Relaxed structures: Fm-3m PbSe(100) on F-43m ScPdSb(100)

2 cells of PbSe(100) on 2 of ScPdSb(100), with [010] along [001]; the film is strained by +3.0% and +3.0% in the plane and −0.7% along its normal. The learned potential PET-MAD placed the film on the substrate, for up to three pairs of terminations. DFT then relaxed up to 6 Å on each side of the interface, with the rest of the substrate held and the rest of the film rigid, and the same atoms of each slab alone.

The interface (16 Pb, 14 Pd, 14 Sb, 14 Sc and 16 Se atoms), relaxed in r2SCAN+rVV10:
74
Lattice="4.4745 4.4745 0 -4.4745 4.4745 0 0 0 60.48" pbc="T T F"
Pd -2.234 4.467 7.937
Sb 2.239 2.369 9.048
Sb 2.238 6.57 9.052
Sc 0.072 4.474 9.208
Sc 4.404 4.475 9.206
Pd 0.001 2.236 10.735
Pd 0 6.711 10.735
Sc 2.238 2.242 12.271
Sb -4.474 4.473 12.302
Sb -0.002 4.473 12.303
Sc 2.238 6.709 12.271
Pd -2.237 4.474 13.858
Pd 2.237 4.474 13.858
Sc 0 0 15.44
Sb -2.237 2.237 15.44
Sb 2.237 2.237 15.44
Sc 0 4.474 15.44
Pd 0 2.237 17.022
Pd 0 6.712 17.022
Sb 0 0 18.604
Sc -2.237 2.237 18.604
Sc 2.237 2.237 18.604
Sb 0 4.474 18.604
Pd -2.237 4.474 20.186
Pd 2.237 4.474 20.186
Sc 0 0 21.768
Sb -2.237 2.237 21.768
Sb 2.237 2.237 21.768
Sc 0 4.474 21.768
Pd 0 2.237 23.35
Pd 0 6.712 23.35
Sc -2.234 2.235 24.914
Sc 2.235 2.235 24.913
Sb 0 4.474 24.934
Sb 0 8.948 24.935
Pd -2.237 4.471 26.494
Pd 2.237 4.471 26.495
Sb -2.199 6.707 28.015
Sb 2.194 6.709 28.015
Sc 0.001 4.604 28.199
Sc -0.001 8.809 28.2
Pd -0.005 2.233 29.459
Se 0.013 4.483 30.969
Se -0.002 8.93 30.968
Pb -2.05 6.698 31.182
Pb 2.07 6.705 31.189
Pb 0.065 4.467 34.326
Se 2.354 6.532 34.297
Se -2.098 6.576 34.302
Pb -0.035 8.879 34.325
Se 0.079 4.356 37.301
Pb -2.158 6.593 37.301
Pb 2.316 6.593 37.301
Se 0.079 8.831 37.301
Pb 0.079 4.356 40.352
Se -2.158 6.593 40.352
Se 2.316 6.593 40.352
Pb 0.079 8.831 40.352
Se 0.079 4.356 43.403
Pb -2.158 6.593 43.403
Pb 2.316 6.593 43.403
Se 0.079 8.831 43.403
Pb 0.079 4.356 46.454
Se -2.158 6.593 46.454
Se 2.316 6.593 46.454
Pb 0.079 8.831 46.454
Se 0.067 4.341 49.664
Pb -2.162 6.59 49.688
Pb 2.313 6.59 49.688
Se 0.067 8.816 49.664
Pb 0.074 4.367 52.508
Se -2.167 6.574 52.549
Se 2.308 6.574 52.549
Pb 0.074 8.842 52.508

The strained slab of Fm-3m PbSe(100) alone (16 Pb and 16 Se atoms), relaxed in r2SCAN+rVV10:
32
Lattice="4.4745 4.4745 0 -4.4745 4.4745 0 0 0 34.56" pbc="T T F"
Se 0.206 4.363 6.611
Se -4.398 4.5 6.61
Pb 2.296 6.415 6.667
Pb -2.349 6.582 6.669
Se -2.148 2.173 9.54
Pb 0.04 4.354 9.518
Se -2.119 6.611 9.541
Pb 0.073 8.798 9.519
Se 0.069 4.348 12.694
Pb -2.168 6.585 12.694
Pb 2.306 6.585 12.694
Se 0.069 8.822 12.694
Pb 0.069 4.348 15.745
Se -2.168 6.585 15.745
Se 2.306 6.585 15.745
Pb 0.069 8.822 15.745
Se 0.069 4.348 18.796
Pb -2.168 6.585 18.796
Pb 2.306 6.585 18.796
Se 0.069 8.822 18.796
Pb 0.069 4.348 21.847
Se -2.168 6.585 21.847
Se 2.306 6.585 21.847
Pb 0.069 8.822 21.847
Se 0.057 4.333 25.057
Pb -2.172 6.581 25.081
Pb 2.303 6.581 25.081
Se 0.057 8.807 25.057
Pb 0.064 4.359 27.9
Se -2.177 6.565 27.942
Se 2.298 6.565 27.942
Pb 0.064 8.833 27.9
